Relaxed surfaces of CsZnF3 (P63/mmc)

Miller indices refer to the conventional cell with roughly a = 6.1 Å, c = 14.7 Å. A slab's termination, or an adsorbate's site, needn't be the most stable one. Unless it was free, the lattice is the bulk crystal's, which may come from another functional.

A (11-26) slab (36 Cs, 108 F and 36 Zn atoms), relaxed in r2SCAN:
180
Lattice="10.5329 0 0 0 23.381 0 0 0 27.7903" pbc="T T F"
F 2.338 0.241 8.024
Cs 0.053 2.425 8.037
F 4.094 6.46 8.185
F 1.264 18.031 8.224
F 5.619 2.42 8.293
Cs 7.154 10.495 8.27
F 2.408 12.357 8.336
Cs 8.576 21.874 8.297
F 4.376 9.494 8.638
F 8.428 13.322 8.688
F 8.075 1.349 8.922
Zn 3.557 11.092 8.979
F 0.742 20.722 9.012
F 9.508 8.91 9.1
Zn 1.572 22.368 9.104
F 9.569 16.536 9.17
F 6.259 20.516 9.195
Zn 7.086 3.006 9.336
F 0.802 4.809 9.296
F 6.469 4.918 9.27
Zn 5.534 6.609 9.292
Cs 1.981 15.338 9.402
F 4.446 16.602 9.427
Zn 10.417 18.371 9.372
Zn 8.608 14.951 9.543
Cs 3.531 3.782 9.66
Cs 1.732 7.589 9.671
Cs 3.575 19.242 9.802
Cs 5.28 23.314 9.774
F 6.923 7.776 9.86
Cs 10.51 11.597 9.918
F 4.925 12.048 10.023
F 8.879 19.318 9.972
F 0.299 0.128 10.086
F 8.81 3.712 10.135
F 7.004 15.532 10.377
Zn 8.81 8.304 10.764
F 2.736 10.895 10.805
F 2.573 22.499 10.8
Zn 6.954 19.973 10.889
Zn 10.481 4.58 11.003
F 4.449 6.403 11.004
F 9.66 6.472 10.994
F 0.973 2.601 11.065
F 6.142 2.563 11.128
F 7.972 10.358 11.105
F 9.727 14.347 11.101
Zn 5.256 16.278 11.108
F 0.86 18.086 11.097
F 7.796 21.954 11.137
F 6.138 18.172 11.17
F 4.303 14.413 11.308
Zn 1.716 0.857 11.419
Zn 3.555 12.644 11.427
Cs 8.772 1.32 11.881
F 3.52 1.473 11.937
F 1.792 5.286 11.9
Cs 5.213 9.256 11.851
F 10.278 9.285 11.878
Cs 7.005 13.058 11.91
F 1.735 13.232 11.945
Cs 10.529 20.88 12.028
F 5.492 20.978 11.996
F 3.479 17.016 12.051
Cs 7.096 5.414 12.154
Cs 8.734 17.158 12.289
F 7.991 8.239 12.62
Zn 3.498 5.944 12.747
F 7.77 19.937 12.77
Zn 5.283 2.205 12.88
F 4.409 4.072 12.864
F 9.692 4.079 12.868
F 9.676 12.027 12.906
Zn 0.003 13.932 12.906
Zn 1.769 17.625 12.864
F 6.107 0.302 12.953
F 2.778 7.862 12.956
Zn 8.776 10.149 12.983
F 0.851 15.79 12.994
F 6.147 15.79 13.038
F 0.877 0.248 13.092
F 4.398 11.969 13.081
F 2.481 19.564 13.1
Zn 6.997 21.841 13.055
Cs 1.738 10.563 13.633
Cs 3.526 22.254 13.731
Cs 0.035 6.866 13.82
F 5.017 6.863 13.832
F 7.05 2.929 13.863
F 7.019 10.79 13.897
F 8.78 14.62 13.893
F 8.75 22.481 13.927
F 0.25 18.547 13.958
Cs 5.232 18.544 13.971
Cs 1.741 3.156 14.06
Cs 3.528 14.847 14.158
F 4.39 1.781 14.698
Zn 8.803 3.569 14.736
F 2.786 5.846 14.69
F 0.869 13.441 14.709
F 9.693 1.727 14.837
F 4.416 9.62 14.796
F 9.652 9.62 14.753
Zn 7.023 15.261 14.808
F 2.488 17.548 14.834
Zn 3.498 7.785 14.927
Zn 5.263 11.478 14.885
F 6.123 13.383 14.884
F 0.857 21.338 14.927
F 6.107 21.331 14.922
Zn 10.516 23.205 14.911
F 8.029 5.473 15.02
Zn 1.768 19.466 15.043
F 7.808 17.171 15.171
Cs 7.065 8.252 15.501
Cs 8.703 19.996 15.637
F 1.787 8.394 15.739
F 10.307 4.432 15.794
Cs 5.271 4.53 15.763
F 3.531 12.178 15.846
F 1.747 0.556 15.853
Cs 7.028 0.709 15.91
Cs 8.794 12.352 15.88
F 5.521 16.125 15.912
Cs 0.053 16.154 15.94
F 3.475 20.124 15.89
Zn 3.551 1.172 16.371
Zn 1.711 12.766 16.364
F 0.963 10.997 16.483
F 9.661 7.238 16.621
F 8.003 3.456 16.653
F 4.406 7.324 16.694
Zn 0.01 9.132 16.683
F 6.072 11.063 16.69
F 7.827 15.052 16.685
F 4.293 22.808 16.725
F 9.657 22.847 16.662
F 6.139 18.938 16.797
F 0.817 19.007 16.786
Zn 5.318 20.83 16.788
Zn 8.845 5.437 16.901
F 2.694 2.911 16.99
F 2.53 14.515 16.985
Zn 6.99 17.106 17.026
F 8.795 9.878 17.413
F 4.968 1.901 17.704
F 6.989 21.698 17.655
F 6.92 6.092 17.818
F 0.341 13.362 17.767
Cs 5.289 13.813 17.873
F 8.876 17.634 17.93
Cs 10.519 2.096 18.017
Cs 1.692 6.168 17.988
Cs 3.534 17.821 18.119
Cs 1.735 21.628 18.13
Zn 7.191 10.459 18.248
Zn 5.383 7.039 18.418
F 0.82 8.808 18.364
Cs 3.285 10.072 18.389
Zn 10.265 18.801 18.499
F 9.33 20.492 18.52
F 4.464 20.601 18.494
Zn 8.713 22.404 18.455
F 9.54 4.894 18.596
F 6.23 8.873 18.62
Zn 3.695 3.042 18.687
F 6.291 16.5 18.69
F 4.524 4.688 18.778
Zn 1.709 14.318 18.811
F 7.725 0.68 18.868
F 7.371 12.088 19.103
F 0.891 15.916 19.152
Cs 7.223 3.536 19.494
F 2.858 13.053 19.455
Cs 8.645 14.914 19.521
F 10.18 22.99 19.497
F 4.003 7.379 19.566
F 1.173 18.95 19.606
F 2.928 1.788 19.766
Cs 5.213 22.985 19.753

A (11-26) slab (36 Cs, 108 F and 36 Zn atoms), relaxed in r2SCAN with the first 72 atoms held:
180
Lattice="10.5329 0 0 0 23.381 0 0 0 29.8094" pbc="T T F"
F 1.75 0.546 12.947
Cs 7.022 8.262 12.85
F 3.516 12.236 12.947
Cs 8.777 19.952 12.85
Cs 5.266 4.487 13.003
F 10.273 4.487 13.003
Cs 0 16.178 13.003
F 5.527 16.178 13.003
F 1.75 8.429 13.059
F 3.516 20.119 13.059
Cs 7.022 0.713 13.156
Cs 8.777 12.403 13.156
Zn 3.511 1.219 13.787
F 8.03 3.477 13.813
Zn 1.755 12.909 13.787
F 7.77 15.167 13.813
F 0.875 11.046 13.901
F 6.142 11.053 13.895
F 4.391 22.737 13.901
F 9.658 22.744 13.895
F 4.391 7.239 14.013
F 9.658 7.246 14.007
Zn 0 9.146 13.954
F 0.875 18.93 14.013
F 6.142 18.937 14.007
Zn 5.266 20.837 13.954
F 2.763 3.125 14.095
Zn 8.777 5.384 14.121
F 2.503 14.816 14.095
Zn 7.022 17.074 14.121
Cs 1.755 5.889 14.752
F 8.783 9.864 14.849
Cs 3.511 17.58 14.752
F 7.017 21.554 14.849
Cs 0 2.115 14.905
F 5.006 2.115 14.905
F 0.26 13.805 14.905
Cs 5.266 13.805 14.905
F 7.017 6.056 14.961
F 8.783 17.747 14.961
Cs 3.511 10.031 15.057
Cs 1.755 21.721 15.057
F 2.763 1.104 15.715
Zn 7.022 10.537 15.688
F 2.503 12.795 15.715
Zn 8.777 22.227 15.688
F 0.875 8.681 15.797
F 6.142 8.674 15.802
F 4.391 20.372 15.797
F 9.658 20.365 15.802
F 4.391 4.874 15.909
F 9.658 4.867 15.914
Zn 5.266 6.774 15.856
F 0.875 16.564 15.909
F 6.142 16.557 15.914
Zn 0 18.464 15.856
F 8.03 0.753 15.996
Zn 3.511 3.011 16.023
F 7.77 12.443 15.996
Zn 1.755 14.702 16.023
Cs 7.022 3.517 16.654
Cs 8.777 15.207 16.654
F 3.516 7.491 16.751
Cs 0 11.433 16.806
F 5.527 11.433 16.806
F 1.75 19.182 16.751
Cs 5.266 23.123 16.806
F 10.273 23.123 16.806
F 1.75 3.684 16.862
F 3.516 15.375 16.862
Cs 8.777 7.658 16.959
Cs 7.022 19.349 16.959
F 4.806 6.731 8.203
Cs 5.388 9.427 8.929
F 2.991 16.974 9.017
F 2.131 5.394 9.174
Cs 7.153 5.488 9.217
F 10.217 9.613 9.276
Cs 8.628 17.324 9.284
F 5.616 21.205 9.31
Zn 3.621 6.373 9.623
F 4.691 3.387 9.678
F 0.64 15.479 9.945
F 7.838 8.356 10.012
F 7.941 19.973 10.13
F 6.275 0.27 10.248
F 9.597 4.067 10.189
F 2.876 8.127 10.246
F 9.708 12.172 10.15
F 6.282 15.847 10.181
Zn 1.798 17.693 10.153
F 4.509 11.799 10.315
Zn 5.601 2 10.423
Zn 8.793 10.023 10.384
F 2.437 19.638 10.369
Zn 7.102 21.688 10.362
Zn 10.316 13.888 10.453
Cs 0.067 6.904 10.683
Cs 3.686 14.594 10.71
Cs 5.25 18.569 10.717
Cs 3.475 22.331 10.656
Cs 1.811 10.705 10.814
Cs 1.804 3.27 10.936
F 5.014 6.779 11.024
F 0.246 18.395 11.011
F 7.175 10.828 11.14
F 8.729 14.738 11.145
F 7.121 2.918 11.187
F 8.793 22.499 11.152
Zn 8.871 3.609 11.868
Zn 6.94 15.264 11.876
F 4.367 1.616 12.007
F 9.837 1.622 11.994
F 2.729 5.949 11.984
Zn 5.328 11.489 12.013
F 0.948 13.443 12.026
F 2.508 17.578 12.032
F 6.134 13.407 12.132
F 0.878 21.384 12.105
Zn 10.425 23.15 12.138
F 8.011 5.538 12.24
Zn 3.509 7.751 12.169
F 4.443 9.557 12.155
F 9.7 9.608 12.185
Zn 1.752 19.525 12.222
F 6.107 21.281 12.191
F 7.791 17.266 12.261
Zn 3.512 19.773 17.493
Zn 1.733 8.164 17.567
F 7.8 10.404 17.647
Zn 5.3 16.108 17.579
F 8.011 22.046 17.624
F 9.661 2.526 17.73
Zn 10.521 4.401 17.717
F 0.816 6.37 17.707
F 4.4 17.928 17.735
F 9.724 17.99 17.747
F 6.033 6.285 17.775
F 2.858 21.694 17.838
Zn 8.851 0.689 17.886
F 4.346 2.563 17.868
Zn 6.949 12.341 17.896
F 5.973 14.307 17.876
F 0.899 14.376 17.882
F 2.458 9.977 17.99
F 8.719 5.101 18.65
F 7.103 1.327 18.749
F 8.69 13.127 18.705
F 6.899 16.81 18.69
F 0.198 9.044 18.801
Cs 3.483 12.675 18.848
Cs 3.355 5.242 18.855
Cs 5.231 9.135 18.949
Cs 1.853 16.994 18.937
Cs 0.062 20.886 18.858
Cs 1.627 1.307 18.995
F 5.142 20.937 19.022
Zn 7.01 5.598 19.314
Zn 8.594 17.444 19.296
Zn 5.504 2.143 19.387
Zn 10.214 14.033 19.408
F 2.852 19.596 19.391
F 0.778 4.143 19.471
F 2.453 7.77 19.545
F 9.535 0.122 19.6
F 6.26 11.894 19.606
Zn 3.499 21.489 19.73
F 6.032 3.959 19.819
F 9.644 15.858 19.771
F 4.699 0.654 20.138
Zn 1.732 9.545 20.086
F 8.558 19.046 20.196
F 7.279 7.048 20.42
F 0.572 12.8 20.405
F 3.215 10.52 20.632
Cs 8.769 10.678 20.633
Cs 7.249 22.143 20.568
Cs 10.364 6.579 20.758
F 2.26 22.251 20.784
F 0.526 9.254 21.525

A (10-10) slab (12 Cs, 36 F and 12 Zn atoms), relaxed in r2SCAN with the first 24 atoms held:
60
Lattice="6.0811 0 0 0 14.6236 0 0 0 26.9129" pbc="T T F"
F 1.295 10.968 11.568
F 4.786 10.968 11.568
F 1.746 3.656 11.828
F 4.336 3.656 11.828
Zn 3.041 2.223 12.576
Zn 3.041 5.089 12.576
F 0 8.459 12.581
Cs 3.041 8.726 12.576
Cs 3.041 13.209 12.576
F 0 13.477 12.581
F 1.516 1.147 13.456
F 4.565 1.147 13.456
F 1.516 6.165 13.456
F 4.565 6.165 13.456
F 3.041 3.656 14.071
Zn 0 0 14.332
Cs 0 3.656 14.332
Zn 0 7.312 14.332
Cs 0 10.968 14.332
F 3.041 10.968 14.592
F 1.516 8.459 15.207
F 4.565 8.459 15.207
F 1.516 13.477 15.207
F 4.565 13.477 15.207
F 3.043 0.74 7.838
F 3.043 6.572 7.838
Cs 3.041 3.656 8.199
F 0.003 3.656 8.74
Cs 3.039 10.968 8.81
F 6.08 10.968 9.32
Zn 3.04 7.431 9.426
Zn 3.04 14.504 9.426
F 1.514 8.511 9.928
F 4.566 8.511 9.928
F 1.514 13.424 9.928
F 4.566 13.424 9.928
Cs 0 1.574 10.53
Cs 0 5.738 10.53
Zn 0 9.562 10.822
Zn 0 12.373 10.822
F 3.041 1.183 10.87
F 3.041 6.128 10.87
F 0.001 1.212 16.056
F 0.001 6.1 16.056
Zn 3.04 9.574 16.144
Zn 3.04 12.361 16.144
Cs 3.041 1.303 16.169
Cs 3.041 6.009 16.169
F 1.689 10.968 16.848
F 4.391 10.968 16.848
F 1.296 3.656 17.407
F 4.784 3.656 17.404
Zn -0.001 2.213 17.727
Zn -0.001 5.099 17.727
F 3.04 8.408 17.657
F 3.04 13.527 17.657
Cs 0 8.863 18.101
Cs 0 13.072 18.101
F 6.078 1.124 19.145
F 6.078 6.188 19.145

A (11-22) slab (24 Cs, 72 F and 24 Zn atoms), relaxed in r2SCAN with the first 56 atoms held:
120
Lattice="10.5329 0 0 0 15.8376 0 0 0 30.0014" pbc="T T F"
F 4.391 6.061 12.629
F 9.658 6.057 12.638
F 0.875 13.98 12.629
F 6.142 13.976 12.638
Zn 7.022 2.364 12.743
Zn 8.777 10.283 12.743
Cs 3.511 3.111 13.054
Cs 1.755 11.029 13.054
F 8.783 3.357 13.157
F 7.017 11.276 13.157
F 7.77 0.543 13.389
F 8.03 8.462 13.389
Zn 0 4.416 13.597
Zn 5.266 12.335 13.597
F 2.503 0.37 13.805
F 2.763 8.289 13.805
F 1.75 5.475 14.037
F 3.516 13.394 14.037
Cs 7.022 5.722 14.14
Cs 8.777 13.641 14.14
Zn 3.511 6.469 14.45
Zn 1.755 14.388 14.45
F 0.875 2.775 14.556
F 6.142 2.772 14.564
F 4.391 10.694 14.556
F 9.658 10.691 14.564
Cs 0 7.792 15.001
F 5.006 7.792 15.001
F 0.26 15.711 15.001
Cs 5.266 15.711 15.001
F 4.391 4.89 15.445
F 9.658 4.893 15.437
F 0.875 12.809 15.445
F 6.142 12.812 15.437
Zn 1.755 1.196 15.551
Zn 3.511 9.115 15.551
Cs 8.777 1.943 15.861
Cs 7.022 9.862 15.861
F 3.516 2.19 15.964
F 1.75 10.109 15.964
F 2.763 7.295 16.196
F 2.503 15.214 16.196
Zn 5.266 3.249 16.404
Zn 0 11.168 16.404
F 8.03 7.122 16.613
F 7.77 15.041 16.613
F 7.017 4.308 16.845
F 8.783 12.227 16.845
Cs 1.755 4.555 16.947
Cs 3.511 12.473 16.947
Zn 8.777 5.301 17.258
Zn 7.022 13.22 17.258
F 0.875 1.604 17.372
F 6.142 1.608 17.364
F 4.391 9.523 17.372
F 9.658 9.527 17.364
F 2.956 2.736 7.754
F 3.325 15.706 8.336
Zn 2.041 1.117 8.535
Cs 5.624 1.72 8.914
F 0.391 1.788 8.888
F 1.273 5.072 9.044
Zn 2.481 3.755 9.338
F 0.921 14.076 9.741
F 4.119 4.831 9.896
Cs 9.174 4.27 9.963
F 9.5 7.099 10.015
F 6.221 15.026 9.988
Cs 6.89 12.233 10.16
F 2.788 2.106 10.299
F 7.796 1.596 10.984
Zn 10.325 13.518 11.044
Zn 5.427 5.465 11.094
F 6.831 6.699 11.094
F 7.916 9.556 11.051
Cs 3.53 14.662 11.117
Cs 1.589 6.898 11.174
F 8.717 14.536 11.255
Zn 8.753 7.742 11.589
Zn 7.005 15.608 11.643
F 6.267 3.856 11.654
F 9.616 11.862 11.695
Cs 0.07 1.129 11.913
F 0.856 3.948 11.892
F 4.483 11.792 11.882
F 5.495 1.099 12.154
Cs 5.264 9.018 12.165
F 10.29 9.046 12.207
F 10.304 6.566 17.847
Cs 0.002 14.485 17.837
F 5.509 14.456 17.794
F 4.41 3.717 18.109
Cs 5.197 6.537 18.088
F 0.783 11.711 18.119
F 9.532 3.81 18.348
F 6.183 11.641 18.306
Zn 8.795 7.895 18.359
Zn 7.046 15.761 18.413
F 7.082 8.967 18.746
Cs 3.678 0.768 18.827
F 8.968 0.967 18.907
Zn 10.372 2.2 18.907
Cs 1.737 8.84 18.884
F 8.003 6.069 19.017
Zn 5.474 9.985 18.957
F 7.883 13.947 18.95
F 2.478 5.559 19.702
Cs 8.91 11.27 19.841
F 6.3 0.566 19.987
Cs 6.625 3.396 20.038
F 9.578 8.477 20.013
F 1.148 2.834 20.105
F 4.346 9.426 20.26
Zn 2.786 3.91 20.663
F 3.993 2.594 20.957
F 4.876 5.877 21.114
Cs 10.176 5.945 21.087
Zn 3.225 6.548 21.466
F 1.941 7.797 21.665
F 2.311 4.929 22.247

A (11-20) slab (24 Cs, 72 F and 24 Zn atoms), relaxed in r2SCAN:
120
Lattice="10.5329 0 0 0 14.6236 0 0 0 28.5513" pbc="T T F"
F 6.407 1.072 8.411
F 8.097 3.656 8.387
F 6.407 6.24 8.411
F 4.126 8.384 8.411
F 2.436 10.968 8.387
F 4.126 13.552 8.411
Cs 3.741 1.425 9.467
Zn 7.207 2.286 9.548
Cs 0.14 3.656 9.527
Zn 7.207 5.026 9.548
Cs 3.741 5.886 9.467
Cs 6.792 8.737 9.467
Zn 3.326 9.598 9.548
Cs 10.393 10.968 9.527
Zn 3.326 12.337 9.548
Cs 6.792 13.198 9.467
F 9.124 1.093 9.595
F 9.124 6.219 9.595
F 1.409 8.404 9.595
F 1.409 13.531 9.595
F 5.672 3.656 9.683
F 4.861 10.968 9.683
Zn 0 0 10.164
Zn 0 7.312 10.164
F 7.969 3.656 10.917
F 2.563 10.968 10.917
F 1.007 1.241 11.247
F 1.007 6.071 11.247
F 9.526 8.552 11.247
F 9.526 13.383 11.247
F 6.204 1.129 11.294
F 6.204 6.183 11.294
F 4.329 8.441 11.294
F 4.329 13.494 11.294
F 2.573 3.656 11.418
F 7.96 10.968 11.418
Zn 5.266 0 12.702
F 0.329 3.656 12.728
Cs 5.355 3.656 12.673
Zn 5.266 7.312 12.702
Cs 5.178 10.968 12.673
F 10.204 10.968 12.728
F 3.552 1.179 12.754
Cs 8.774 1.429 12.779
Zn 1.845 2.253 12.79
Zn 1.845 5.059 12.79
Cs 8.774 5.882 12.779
F 3.552 6.133 12.754
F 6.981 8.491 12.754
Cs 1.759 8.741 12.779
Zn 8.688 9.565 12.79
Zn 8.688 12.371 12.79
Cs 1.759 13.194 12.779
F 6.981 13.445 12.754
F 2.589 3.656 14.077
F 7.944 10.968 14.077
F 0.907 1.146 14.247
F 0.907 6.166 14.247
F 9.626 8.458 14.247
F 9.626 13.478 14.247
F 6.174 1.146 14.304
F 6.174 6.166 14.304
F 4.359 8.458 14.304
F 4.359 13.478 14.304
F 7.855 3.656 14.474
F 2.678 10.968 14.474
Zn 0 0 15.85
F 8.819 1.179 15.798
Cs 3.507 1.429 15.772
Zn 7.111 2.253 15.761
F 5.596 3.656 15.824
Zn 7.111 5.059 15.761
Cs 3.507 5.882 15.772
F 8.819 6.133 15.798
Zn 0 7.312 15.85
F 1.714 8.491 15.798
Cs 7.026 8.741 15.772
Zn 3.422 9.565 15.761
F 4.937 10.968 15.824
Zn 3.422 12.371 15.761
Cs 7.026 13.194 15.772
F 1.714 13.445 15.798
Cs 0.088 3.656 15.879
Cs 10.445 10.968 15.879
F 7.839 3.656 17.133
F 2.694 10.968 17.133
F 0.938 1.129 17.257
F 6.274 1.241 17.305
F 6.274 6.071 17.305
F 0.938 6.183 17.257
F 9.595 8.441 17.257
F 4.259 8.552 17.305
F 4.259 13.383 17.305
F 9.595 13.494 17.257
F 2.703 3.656 17.634
F 7.83 10.968 17.634
Zn 5.266 0 18.387
Zn 5.266 7.312 18.387
F 0.405 3.656 18.868
F 10.127 10.968 18.868
F 3.857 1.093 18.957
Zn 1.94 2.286 19.003
Cs 5.406 3.656 19.024
Zn 1.94 5.026 19.003
F 3.857 6.219 18.957
F 6.676 8.404 18.957
Zn 8.593 9.598 19.003
Cs 5.126 10.968 19.024
Zn 8.593 12.337 19.003
F 6.676 13.531 18.957
Cs 9.007 1.425 19.084
Cs 9.007 5.886 19.084
Cs 1.526 8.737 19.084
Cs 1.526 13.198 19.084
F 1.141 1.072 20.14
F 1.141 6.24 20.14
F 9.392 8.384 20.14
F 9.392 13.552 20.14
F 2.831 3.656 20.164
F 7.702 10.968 20.164
